Relaxed structures: I4/mcm Mo5Si3(110) on Pm-3m LaMg(110)

4 cells of Mo5Si3(110) on 6 of LaMg(110), with [001] along [1-12]; the film is strained by +0.8% and −0.8% in the plane and +0.1% along its normal. The learned potential PET-MAD placed the film on the substrate, for up to three pairs of terminations. DFT then relaxed up to 6 Å on each side of the interface, with the rest of the substrate held and the rest of the film rigid, and the same atoms of each slab alone.

The interface (30 La, 30 Mg, 80 Mo and 48 Si atoms), relaxed in r2SCAN+rVV10:
188
Lattice="7.9269 5.6052 0 -7.9269 11.2103 0 0 0 40.32" pbc="T T F"
Mg 1.98 2.794 7.304
La -0.001 5.597 7.298
La 3.962 5.597 7.298
Mg -1.983 8.399 7.304
Mg 1.98 8.399 7.304
Mg 5.944 8.399 7.304
La -3.965 11.202 7.298
La -0.001 11.202 7.298
La 3.962 11.202 7.298
Mg -1.983 14.004 7.304
Mg 1.98 14.004 7.304
La -0.001 16.807 7.298
La -0.002 2.804 10.013
La 3.962 2.804 10.013
Mg -1.978 5.608 9.981
Mg 1.985 5.608 9.981
Mg 5.949 5.608 9.981
La -3.965 8.409 10.013
La -0.002 8.409 10.013
La 3.962 8.409 10.013
Mg -5.942 11.213 9.981
Mg -1.978 11.213 9.981
Mg 1.985 11.213 9.981
La -0.002 14.015 10.013
La 0 0 12.796
Mg -1.982 2.803 12.796
Mg 1.982 2.803 12.796
La -3.963 5.605 12.796
La 0 5.605 12.796
La 3.963 5.605 12.796
Mg -5.945 8.408 12.796
Mg -1.982 8.408 12.796
Mg 1.982 8.408 12.796
La -3.964 11.21 12.796
La 0 11.21 12.796
Mg -1.982 14.013 12.796
La 0.134 7.91 15.393
Mg -1.954 10.639 15.53
Mg -5.87 10.755 15.482
La -3.921 13.459 15.512
La -0.004 2.362 15.555
Mg 2.187 5.096 15.65
Mg 5.688 5.187 15.612
La -4.003 7.965 15.607
Mg 1.652 10.843 15.636
La -0.069 13.711 15.595
La 3.942 8.2 15.661
Mg -1.652 5.225 15.833
La -4.018 5.693 18.031
La 7.922 5.603 18.094
Mg -1.675 7.919 18.158
Mg 1.559 9.098 18.191
Mg 2.189 2.825 18.312
Mg -2.318 14.228 18.323
La 0.883 5.933 18.664
La -1.018 11.08 18.712
La 4.25 6.397 18.779
La -4.336 10.484 18.765
Mg -1.407 3.415 18.86
Mg 1.324 13.51 18.953
Si -0.023 8.491 20.53
Si 1.931 1.404 20.617
Si 5.972 4.374 20.623
Mo 3.208 3.96 20.74
Mo -1.31 6 20.713
Mo -2.813 8.199 20.733
Mo 2.789 8.801 20.718
Mo 1.31 10.964 20.725
Mo -3.261 13.036 20.726
Mo -0.815 1.213 20.756
Si -3.96 5.695 20.805
Mo -7.128 10.173 20.762
Mo 0.568 3.503 21.512
Mo -0.599 13.487 21.525
Mo -5.357 7.728 21.587
Mo 5.346 9.251 21.573
Mo 4.496 6.288 21.715
Mo 1.417 6.526 21.665
Mo -1.433 10.46 21.681
Mo -4.5 10.697 21.708
Mo 1.003 0.794 23.017
Si -1.306 1.982 23.014
Mo 2.948 2.177 22.986
Mo 4.959 3.61 22.988
Si 2.595 4.734 23.012
Mo 6.911 4.985 23.015
Si -0.656 5.187 22.975
Mo -2.967 6.365 23.049
Mo -0.967 7.792 22.971
Si 3.294 8.065 23.032
Si -3.316 8.917 23.043
Mo 0.95 9.193 22.971
Si -6.629 9.401 23.017
Mo 2.954 10.616 23.049
Si 0.641 11.803 22.976
Si -2.615 12.263 23.002
Mo 0.566 3.464 24.287
Mo -2.577 3.704 24.301
Mo 4.539 6.271 24.307
Mo 1.395 6.514 24.293
Mo -5.364 7.674 24.309
Mo -1.413 10.472 24.293
Mo -4.555 10.72 24.3
Mo -0.585 13.526 24.287
Si 1.978 1.499 25.277
Si 5.931 4.278 25.276
Si -3.972 5.688 25.299
Si -0.007 8.492 25.265
Mo -0.798 1.204 25.387
Mo 3.16 4.008 25.381
Mo -1.193 5.97 25.373
Mo -2.769 8.209 25.398
Mo 2.756 8.776 25.395
Mo -7.145 10.175 25.387
Mo 1.174 11.014 25.372
Mo -3.176 12.975 25.377
Si -0.999 3.588 26.381
Si 0.982 4.99 26.378
Si 2.964 6.391 26.381
Si 4.946 7.792 26.378
Si -4.963 9.194 26.378
Si -2.981 10.595 26.381
Si -0.999 11.996 26.378
Si 0.983 13.398 26.381
Mo 1.182 2.603 27.382
Mo -3.183 4.573 27.383
Mo 5.146 5.405 27.382
Mo -4.763 6.807 27.382
Mo 0.781 7.375 27.383
Mo -0.8 9.609 27.382
Mo -5.165 11.579 27.383
Mo -1.201 14.382 27.383
Si -0.009 0.083 27.504
Si 3.954 2.885 27.504
Si -1.991 7.089 27.504
Si 1.973 9.892 27.504
Mo -1.407 2.06 28.418
Mo 2.557 4.862 28.418
Mo -0.593 5.113 28.416
Mo 3.37 7.916 28.416
Mo -3.388 9.066 28.418
Mo -6.538 9.317 28.416
Mo 0.575 11.869 28.418
Mo -2.575 12.12 28.416
Mo 0.979 0.78 29.768
Mo 2.962 2.185 29.769
Si 0.632 3.373 29.777
Mo 4.943 3.582 29.768
Si -2.635 3.797 29.779
Mo 6.926 4.988 29.769
Si 4.595 6.176 29.777
Mo -2.983 6.389 29.769
Si 1.329 6.599 29.779
Si -5.314 7.577 29.777
Mo -1.002 7.786 29.768
Mo 0.981 9.192 29.769
Si -1.35 10.38 29.777
Mo 2.961 10.589 29.768
Si -4.616 10.803 29.779
Si -0.653 13.606 29.779
Mo -1.389 2.029 31.154
Mo 2.575 4.832 31.154
Mo -0.611 5.141 31.16
Mo 3.352 7.944 31.16
Mo -3.371 9.036 31.154
Mo -6.557 9.345 31.16
Mo 0.593 11.838 31.154
Mo -2.593 12.148 31.16
Mo 1.191 2.59 32.136
Mo -3.19 4.585 32.138
Mo 5.154 5.392 32.136
Mo -4.754 6.794 32.136
Mo 0.773 7.387 32.138
Mo -0.791 9.596 32.136
Mo -5.172 11.591 32.138
Mo -1.209 14.393 32.138
Si -0.008 0.084 32.152
Si 3.955 2.886 32.152
Si -1.99 7.09 32.152
Si 1.973 9.893 32.152
Si -1.001 3.584 33.165
Si 0.98 4.985 33.167
Si 2.962 6.386 33.165
Si 4.944 7.787 33.167
Si -4.965 9.188 33.167
Si -2.983 10.59 33.165
Si -1.001 11.991 33.167
Si 0.981 13.393 33.165

The strained slab of I4/mcm Mo5Si3(110) alone (80 Mo and 48 Si atoms), relaxed in r2SCAN+rVV10:
128
Lattice="7.9269 5.6052 0 -7.9269 11.2103 0 0 0 25.6" pbc="T T F"
Si 1.98 1.461 6.453
Si 5.943 4.264 6.453
Si -3.962 5.661 6.453
Si 0.001 8.463 6.453
Mo -0.709 1.06 6.684
Mo 3.254 3.863 6.684
Mo -1.274 6.064 6.684
Mo -2.686 8.06 6.684
Mo 2.69 8.865 6.684
Mo -7.224 10.274 6.684
Mo 1.278 10.862 6.684
Mo -3.261 13.077 6.684
Mo 0.594 3.421 7.603
Mo -2.576 3.7 7.603
Mo 4.557 6.224 7.603
Mo 1.388 6.503 7.603
Mo -5.349 7.622 7.603
Mo -1.385 10.425 7.603
Mo -4.56 10.71 7.603
Mo -0.596 13.513 7.603
Mo 1.001 0.767 8.918
Si -1.332 1.94 8.907
Mo 2.961 2.153 8.918
Mo 4.964 3.569 8.918
Si 2.632 4.742 8.907
Mo 6.925 4.955 8.918
Si -0.651 5.182 8.906
Mo -2.983 6.356 8.918
Mo -0.98 7.772 8.918
Si 3.312 7.985 8.907
Si -3.314 8.947 8.904
Mo 0.98 9.158 8.918
Si -6.596 9.386 8.903
Mo 2.983 10.575 8.918
Si 0.65 11.749 8.904
Si -2.632 12.188 8.903
Mo 0.579 3.441 10.228
Mo -2.562 3.681 10.228
Mo 4.543 6.244 10.228
Mo 1.401 6.484 10.228
Mo -5.366 7.645 10.227
Mo -1.403 10.448 10.227
Mo -4.544 10.687 10.226
Mo -0.58 13.49 10.226
Si 1.981 1.459 11.2
Si 5.944 4.262 11.2
Si -3.964 5.663 11.2
Si -0.001 8.466 11.2
Mo -0.799 1.187 11.289
Mo 3.164 3.99 11.289
Mo -1.184 5.936 11.288
Mo -2.781 8.194 11.287
Mo 2.78 8.738 11.288
Mo -7.129 10.139 11.285
Mo 1.182 10.997 11.286
Mo -3.165 12.942 11.285
Si -0.991 3.562 12.307
Si 0.99 4.963 12.303
Si 2.972 6.365 12.307
Si 4.954 7.766 12.303
Si -4.955 9.167 12.303
Si -2.973 10.569 12.307
Si -0.992 11.97 12.303
Si 0.99 13.371 12.307
Mo 1.19 2.576 13.307
Mo -3.175 4.546 13.309
Mo 5.153 5.379 13.307
Mo -4.755 6.78 13.307
Mo 0.788 7.349 13.309
Mo -0.792 9.583 13.307
Mo -5.157 11.553 13.309
Mo -1.193 14.355 13.309
Si -0.001 0.056 13.43
Si 3.962 2.859 13.43
Si -1.983 7.063 13.43
Si 1.98 9.865 13.43
Mo -1.399 2.033 14.344
Mo 2.565 4.836 14.344
Mo -0.585 5.087 14.341
Mo 3.378 7.889 14.341
Mo -3.381 9.04 14.344
Mo -6.53 9.291 14.341
Mo 0.583 11.842 14.344
Mo -2.567 12.093 14.341
Mo 0.987 0.753 15.693
Mo 2.97 2.159 15.694
Si 0.639 3.347 15.703
Mo 4.951 3.556 15.693
Si -2.627 3.771 15.704
Mo 6.934 4.962 15.694
Si 4.603 6.149 15.703
Mo -2.975 6.363 15.694
Si 1.336 6.573 15.704
Si -5.306 7.551 15.703
Mo -0.994 7.76 15.693
Mo 0.989 9.165 15.694
Si -1.342 10.353 15.703
Mo 2.969 10.562 15.693
Si -4.609 10.777 15.704
Si -0.645 13.58 15.704
Mo -1.381 2.003 17.079
Mo 2.582 4.806 17.079
Mo -0.604 5.115 17.085
Mo 3.36 7.918 17.085
Mo -3.363 9.009 17.079
Mo -6.549 9.319 17.085
Mo 0.601 11.812 17.079
Mo -2.585 12.121 17.085
Si -0.001 0.057 18.077
Mo 1.199 2.563 18.061
Si 3.963 2.86 18.077
Mo -3.183 4.558 18.063
Mo 5.162 5.366 18.061
Mo -4.747 6.767 18.061
Si -1.982 7.064 18.077
Mo 0.781 7.361 18.063
Mo -0.783 9.57 18.061
Si 1.981 9.866 18.077
Mo -5.164 11.565 18.063
Mo -1.201 14.367 18.063
Si -0.993 3.557 19.09
Si 0.988 4.958 19.093
Si 2.97 6.36 19.09
Si 4.952 7.761 19.093
Si -4.957 9.162 19.093
Si -2.975 10.564 19.09
Si -0.994 11.965 19.093
Si 0.988 13.366 19.09

The interface (30 La, 30 Mg, 80 Mo and 48 Si atoms), relaxed in r2SCAN+rVV10:
188
Lattice="7.9269 5.6052 0 -7.9269 11.2103 0 0 0 40.32" pbc="T T F"
Mg 1.98 2.794 7.123
La -0.001 5.597 7.116
La 3.962 5.597 7.116
Mg -1.983 8.399 7.123
Mg 1.98 8.399 7.123
Mg 5.944 8.399 7.123
La -3.965 11.202 7.116
La -0.001 11.202 7.116
La 3.962 11.202 7.116
Mg -1.983 14.004 7.123
Mg 1.98 14.004 7.123
La -0.001 16.807 7.116
La -0.002 2.804 9.832
La 3.962 2.804 9.832
Mg -1.978 5.608 9.8
Mg 1.985 5.608 9.8
Mg 5.949 5.608 9.8
La -3.965 8.409 9.832
La -0.002 8.409 9.832
La 3.962 8.409 9.832
Mg -5.942 11.213 9.8
Mg -1.978 11.213 9.8
Mg 1.985 11.213 9.8
La -0.002 14.015 9.832
La 0 0 12.614
Mg -1.982 2.803 12.614
Mg 1.982 2.803 12.614
La -3.963 5.605 12.614
La 0 5.605 12.614
La 3.963 5.605 12.614
Mg -5.945 8.408 12.614
Mg -1.982 8.408 12.614
Mg 1.982 8.408 12.614
La -3.964 11.21 12.614
La 0 11.21 12.614
Mg -1.982 14.013 12.614
La -0.007 2.597 15.208
Mg -2.062 5.387 15.24
Mg -2.102 11.233 15.235
La 3.897 8.179 15.346
La -0.105 8.534 15.33
Mg -5.768 11.059 15.376
Mg 2.148 11.157 15.434
La 0.182 13.887 15.413
La 3.899 2.832 15.452
Mg 1.624 5.543 15.67
Mg 6.097 5.476 15.697
La -3.606 8.273 16.261
Mg 1.326 3.326 18.003
La -0.313 11.656 18.018
Mg 1.375 7.704 18.121
Mg 6.193 7.839 18.062
Mg -1.612 14.667 18.111
La -3.71 11.923 18.164
La -1.019 5.499 18.302
La 3.863 5.499 18.509
La 3.357 10.177 18.511
La -6.976 11.243 18.586
Mg 2.224 13.534 18.75
Mg -1.405 8.672 19.08
Si -3.302 6.976 19.754
Si 2.843 2.768 19.936
Si 6.452 5.527 19.993
Si 0.821 9.749 19.959
Si 3.654 7.701 20.831
Mo -1.521 2.363 20.936
Mo 0.902 7.328 20.945
Mo -3.547 9.41 20.908
Si -2.201 11.865 20.862
Mo -0.989 14.295 20.909
Mo -2.989 4.582 20.997
Si -0.289 4.799 21
Mo 2.341 5.118 20.986
Si -6.259 9.152 20.994
Mo -5.028 11.601 21.017
Mo 0.606 12.158 20.973
Mo -1.662 6.874 21.787
Mo -4.87 7.08 21.813
Mo -0.886 9.894 21.843
Mo 1.069 2.799 21.865
Mo -7.679 11.053 21.927
Mo -3.586 13.841 21.895
Mo 4.95 5.723 21.951
Mo 2.328 9.617 21.968
Mo 2.668 6.975 23.246
Si -2.923 8.572 23.219
Mo -3.247 11.163 23.236
Si -1.634 15.152 23.236
Si -0.968 1.594 23.27
Mo -1.304 4.17 23.292
Si 3.001 4.346 23.271
Si -3.608 5.378 23.277
Mo 0.682 5.555 23.288
Si 0.313 8.14 23.256
Mo 4.633 8.351 23.261
Mo -5.248 9.755 23.292
Si 1.031 11.38 23.287
Si -5.588 12.343 23.302
Mo -1.285 12.554 23.253
Mo 0.7 13.975 23.289
Mo 1.091 2.88 24.58
Mo 5.054 5.679 24.611
Mo -1.703 6.842 24.578
Mo -4.855 7.097 24.579
Mo 2.263 9.639 24.611
Mo -0.89 9.885 24.588
Mo -7.651 11.037 24.592
Mo -3.672 13.839 24.6
Si 3.651 7.658 25.538
Si -2.283 11.861 25.534
Si -0.305 4.862 25.557
Si -6.25 9.06 25.561
Mo -1.498 2.34 25.654
Mo -3.074 4.574 25.657
Mo 2.466 5.143 25.654
Mo 0.889 7.377 25.657
Mo -3.479 9.346 25.654
Mo -5.056 11.581 25.657
Mo 0.484 12.149 25.654
Mo -1.092 14.383 25.657
Si 0.686 1.356 26.656
Si 2.668 2.757 26.659
Si 4.65 4.159 26.656
Si 6.632 5.56 26.659
Si -3.277 6.961 26.659
Si -1.296 8.363 26.656
Si 0.687 9.764 26.659
Si 2.668 11.165 26.656
Mo 0.484 3.741 27.661
Mo -1.096 5.976 27.66
Mo 4.448 6.544 27.661
Mo -5.461 7.945 27.661
Mo 2.868 8.778 27.66
Mo -7.041 10.18 27.66
Mo -1.497 10.748 27.661
Mo -3.077 12.982 27.66
Si -2.287 3.455 27.782
Si 1.676 6.258 27.782
Si -4.269 10.462 27.782
Si -0.305 13.264 27.782
Mo -0.889 1.478 28.702
Mo 3.074 4.28 28.702
Mo -3.686 5.434 28.705
Mo 0.278 8.237 28.705
Mo -2.871 8.484 28.702
Mo 1.093 11.287 28.702
Mo -5.668 12.441 28.705
Mo -1.704 15.243 28.705
Si 1.004 2.949 30.043
Mo -1.301 4.146 30.049
Si 4.967 5.751 30.043
Si -1.617 6.763 30.042
Mo 2.663 6.949 30.049
Si -4.941 7.152 30.043
Si 2.346 9.566 30.042
Si -0.978 9.955 30.043
Si -7.563 10.967 30.042
Mo -3.282 11.153 30.049
Si -3.599 13.77 30.042
Mo 0.681 13.955 30.049
Mo 0.689 5.566 30.05
Mo 4.652 8.368 30.05
Mo -5.256 9.77 30.05
Mo -1.293 12.572 30.05
Mo -0.974 1.443 31.431
Mo 2.99 4.246 31.431
Mo -3.6 5.467 31.426
Mo 0.364 8.27 31.426
Mo -2.955 8.45 31.431
Mo 1.008 11.252 31.431
Mo -5.582 12.473 31.426
Mo -1.618 15.276 31.426
Si -2.283 3.457 32.411
Mo 0.462 3.728 32.354
Mo -1.066 6.002 32.352
Si 1.681 6.26 32.411
Mo 4.426 6.53 32.354
Mo -5.483 7.931 32.354
Mo 2.897 8.805 32.352
Mo -7.011 10.206 32.352
Si -4.264 10.464 32.411
Mo -1.519 10.734 32.354
Mo -3.048 13.009 32.352
Si -0.301 13.266 32.411
Si 0.686 1.359 33.306
Si 4.65 4.162 33.306
Si -1.295 8.366 33.306
Si 2.668 11.168 33.306

The strained slab of I4/mcm Mo5Si3(110) alone (80 Mo and 48 Si atoms), relaxed in r2SCAN+rVV10:
128
Lattice="7.9269 5.6052 0 -7.9269 11.2103 0 0 0 26.88" pbc="T T F"
Si 2.621 2.772 6.79
Si 6.584 5.575 6.79
Si -3.324 6.976 6.79
Si 0.639 9.779 6.79
Si -0.351 4.875 7.627
Si 3.612 7.678 7.627
Si -6.296 9.079 7.627
Si -2.333 11.881 7.627
Mo -1.557 2.319 7.781
Mo -3.108 4.627 7.782
Mo 2.406 5.121 7.781
Mo 0.855 7.43 7.782
Mo -3.539 9.325 7.781
Mo -5.09 11.634 7.782
Mo 0.424 12.128 7.781
Mo -1.126 14.436 7.782
Mo 0.961 2.831 8.675
Mo 4.924 5.634 8.675
Mo -1.663 6.918 8.675
Mo 2.3 9.72 8.675
Mo -1.021 9.838 8.675
Mo -7.609 11.122 8.675
Mo 2.943 12.64 8.675
Mo -3.645 13.924 8.675
Mo -1.336 4.193 10.033
Mo 0.632 5.556 10.033
Mo 2.627 6.996 10.033
Mo 4.596 8.358 10.033
Mo -5.313 9.76 10.033
Mo -3.318 11.2 10.033
Mo -1.349 12.562 10.033
Mo 0.645 14.002 10.033
Si -1.028 1.581 10.066
Si 2.935 4.383 10.066
Si -3.639 5.366 10.067
Si 0.325 8.169 10.067
Si -3.01 8.587 10.066
Si 0.954 11.39 10.066
Si -5.621 12.373 10.067
Si -1.657 15.175 10.067
Mo 1.035 2.897 11.367
Mo 4.998 5.7 11.367
Mo -1.739 6.853 11.367
Mo -4.91 7.101 11.367
Mo 2.225 9.655 11.367
Mo -0.947 9.903 11.367
Mo -7.684 11.056 11.367
Mo -3.72 13.859 11.367
Si -0.352 4.875 12.323
Si 3.611 7.677 12.323
Si -6.297 9.079 12.323
Si -2.334 11.881 12.323
Mo -1.545 2.356 12.433
Mo -3.121 4.59 12.436
Mo 2.418 5.158 12.433
Mo 0.842 7.393 12.436
Mo -3.527 9.362 12.433
Mo -5.103 11.597 12.436
Mo 0.437 12.165 12.433
Mo -1.14 14.399 12.436
Si 0.639 1.372 13.435
Si 2.621 2.773 13.438
Si 4.602 4.175 13.435
Si 6.584 5.576 13.438
Si -3.324 6.977 13.438
Si -1.343 8.378 13.435
Si 0.639 9.78 13.438
Si 2.621 11.181 13.435
Mo 0.437 3.757 14.44
Mo -1.143 5.992 14.439
Mo 4.4 6.56 14.44
Mo -5.508 7.961 14.44
Mo 2.82 8.794 14.439
Mo -7.088 10.195 14.439
Mo -1.545 10.764 14.44
Mo -3.125 12.998 14.439
Si -2.334 3.471 14.561
Si 1.629 6.274 14.561
Si -4.316 10.478 14.561
Si -0.353 13.28 14.561
Mo -0.936 1.493 15.481
Mo 3.027 4.296 15.481
Mo -3.733 5.45 15.484
Mo 0.23 8.253 15.484
Mo -2.918 8.5 15.481
Mo 1.045 11.303 15.481
Mo -5.715 12.457 15.484
Mo -1.751 15.259 15.484
Si 0.956 2.965 16.822
Mo -1.348 4.162 16.828
Mo 0.642 5.582 16.829
Si 4.92 5.767 16.822
Si -1.665 6.779 16.821
Mo 2.615 6.965 16.828
Si -4.989 7.168 16.822
Mo 4.605 8.384 16.829
Si 2.299 9.582 16.821
Mo -5.304 9.786 16.829
Si -1.025 9.971 16.822
Si -7.61 10.983 16.821
Mo -3.33 11.168 16.828
Mo -1.34 12.588 16.829
Si -3.647 13.786 16.821
Mo 0.634 13.971 16.828
Mo -1.021 1.459 18.21
Mo 2.942 4.262 18.21
Mo -3.647 5.483 18.205
Mo 0.316 8.286 18.205
Mo -3.003 8.466 18.21
Mo 0.961 11.268 18.21
Mo -5.629 12.489 18.205
Mo -1.666 15.292 18.205
Mo 0.415 3.743 19.133
Mo -1.114 6.018 19.131
Mo 4.378 6.546 19.133
Mo -5.53 7.947 19.133
Mo 2.85 8.821 19.131
Mo -7.059 10.222 19.131
Mo -1.567 10.75 19.133
Mo -3.095 13.025 19.131
Si -2.33 3.473 19.19
Si 1.633 6.276 19.19
Si -4.312 10.48 19.19
Si -0.348 13.282 19.19
Si 0.639 1.375 20.085
Si 4.602 4.178 20.085
Si -1.343 8.382 20.085
Si 2.621 11.184 20.085

The interface (30 La, 30 Mg, 80 Mo and 48 Si atoms), relaxed in r2SCAN+rVV10:
188
Lattice="7.9269 5.6052 0 -7.9269 11.2103 0 0 0 40.32" pbc="T T F"
Mg 1.98 2.794 7.362
La -0.001 5.597 7.355
La 3.962 5.597 7.355
Mg -1.983 8.399 7.362
Mg 1.98 8.399 7.362
Mg 5.944 8.399 7.362
La -3.965 11.202 7.355
La -0.001 11.202 7.355
La 3.962 11.202 7.355
Mg -1.983 14.004 7.362
Mg 1.98 14.004 7.362
La -0.001 16.807 7.355
Mg -1.978 5.608 10.039
Mg 1.985 5.608 10.039
Mg 5.949 5.608 10.039
Mg -5.942 11.213 10.039
Mg -1.978 11.213 10.039
Mg 1.985 11.213 10.039
La -0.002 2.804 10.071
La 3.962 2.804 10.071
La -3.965 8.409 10.071
La -0.002 8.409 10.071
La 3.962 8.409 10.071
La -0.002 14.015 10.071
La 0 0 12.854
Mg -1.982 2.803 12.854
Mg 1.982 2.803 12.854
La -3.963 5.605 12.854
La 0 5.605 12.854
La 3.963 5.605 12.854
Mg -5.945 8.408 12.854
Mg -1.982 8.408 12.854
Mg 1.982 8.408 12.854
La -3.964 11.21 12.854
La 0 11.21 12.854
Mg -1.982 14.013 12.854
La 0.117 2.084 15.478
La -3.827 7.737 15.492
La 4.018 8.001 15.48
La -0.068 8.052 15.644
La -0.123 13.596 15.577
La -4.06 13.693 15.551
Mg 1.833 5.229 15.672
Mg -1.747 5.029 15.79
Mg 5.833 5.204 15.781
Mg -5.775 10.515 15.766
Mg -2.15 10.757 15.81
Mg 2.099 10.762 15.759
Mg 0.183 4.11 18.037
Mg 2.088 13.845 18.077
Mg 6.108 7.544 18.345
Mg -2.72 12.572 18.326
Mg 2.706 8.261 18.399
Mg -3.106 9.269 18.447
La 3.532 4.737 18.647
La 0.322 10.91 18.627
La -3.473 5.366 18.863
La -5.94 12.024 18.91
La -0.929 15.308 18.891
La -0.311 7.325 18.959
Si -1.322 3.897 20.446
Si 0.773 5.137 20.502
Si 2.534 6.746 20.547
Si 4.567 8.138 20.454
Si -5.229 9.506 20.468
Si -3.276 10.976 20.475
Si -1.308 12.438 20.544
Si 0.79 13.596 20.508
Si 5.576 4.653 21.521
Mo 6.818 7.076 21.488
Mo -3.035 8.506 21.517
Si -0.341 8.887 21.535
Mo 2.375 9.188 21.468
Mo -3.549 13.398 21.487
Si 1.617 1.854 21.622
Mo 2.847 4.301 21.64
Mo -1.532 6.305 21.573
Mo 0.893 11.342 21.634
Si 3.617 11.672 21.617
Mo 0.474 16.128 21.566
Mo 4.207 6.6 22.541
Mo 1.005 6.877 22.547
Mo 4.997 9.666 22.523
Mo -4.878 11.09 22.529
Mo 0.216 3.759 22.569
Mo -5.648 8.02 22.582
Mo -1.72 10.818 22.559
Mo -0.917 13.922 22.552
Mo 0.65 1.13 23.914
Mo 2.629 2.528 23.927
Mo 4.619 3.951 23.901
Si 2.271 5.12 23.929
Mo 6.581 5.334 23.891
Si -1.005 5.554 23.925
Mo -3.315 6.737 23.922
Si 6.244 7.898 23.876
Mo -1.327 8.148 23.898
Si 2.942 8.365 23.871
Si -3.63 9.327 23.887
Mo 0.633 9.542 23.905
Mo 2.638 10.939 23.924
Si 0.319 12.145 23.931
Si -2.977 12.588 23.881
Si 0.994 15.379 23.922
Mo 0.226 3.808 25.25
Mo 4.194 6.625 25.234
Mo 5.02 9.653 25.234
Mo -1.746 10.83 25.242
Mo -4.878 11.063 25.238
Mo 1.053 6.862 25.253
Mo 2.229 13.633 25.251
Mo -0.924 13.871 25.252
Si 1.639 1.833 26.18
Si 5.602 4.636 26.18
Si -0.343 8.84 26.18
Si 3.62 11.642 26.18
Mo 2.83 4.352 26.3
Mo -1.534 6.325 26.302
Mo 6.794 7.154 26.3
Mo -3.115 8.556 26.3
Mo 2.43 9.127 26.302
Mo 0.849 11.358 26.3
Mo -3.515 13.331 26.302
Mo 0.448 16.134 26.302
Si -1.333 3.936 27.301
Si 0.649 5.338 27.305
Si 2.631 6.739 27.301
Si 4.613 8.14 27.305
Si -5.296 9.541 27.305
Si -3.314 10.942 27.301
Si -1.333 12.344 27.305
Si 0.649 13.745 27.301
Mo 0.852 2.952 28.309
Mo 4.816 5.755 28.309
Mo 0.448 7.724 28.305
Mo -1.13 9.959 28.309
Mo 4.411 10.527 28.305
Mo -5.497 11.928 28.305
Mo 2.834 12.761 28.309
Mo -1.534 14.731 28.305
Si 3.62 3.235 28.394
Si 7.583 6.038 28.394
Si -2.325 7.439 28.394
Si 1.638 10.242 28.394
Mo 2.227 5.208 29.352
Mo -0.931 5.468 29.354
Mo 6.19 8.01 29.352
Mo 3.033 8.271 29.354
Mo -3.719 9.412 29.352
Mo 0.245 12.214 29.352
Mo -2.912 12.475 29.354
Mo 1.051 15.277 29.354
Mo 0.639 1.127 30.686
Mo 2.639 2.54 30.687
Si 0.293 3.732 30.688
Mo 4.603 3.93 30.686
Mo 6.602 5.343 30.687
Si 4.256 6.535 30.688
Mo -3.306 6.744 30.687
Si 0.999 6.939 30.684
Mo -1.342 8.134 30.686
Mo 0.657 9.546 30.687
Si 4.962 9.741 30.684
Si -1.689 10.739 30.688
Mo 2.621 10.936 30.686
Si -4.947 11.143 30.684
Si 2.274 13.541 30.688
Si -0.983 13.945 30.684
Mo 2.26 5.165 32.031
Mo -0.964 5.514 32.029
Mo 6.224 7.968 32.031
Mo 3 8.317 32.029
Mo -3.685 9.369 32.031
Mo 0.278 12.171 32.031
Mo -2.945 12.521 32.029
Mo 1.018 15.323 32.029
Mo 0.93 2.843 32.894
Mo 4.894 5.646 32.894
Mo 0.373 7.828 32.889
Mo -1.051 9.849 32.894
Mo 4.337 10.63 32.889
Mo -5.572 12.032 32.889
Mo 2.912 12.652 32.894
Mo -1.608 14.834 32.889
Si 3.619 3.238 33.101
Si 7.583 6.04 33.101
Si -2.326 7.442 33.101
Si 1.637 10.244 33.101
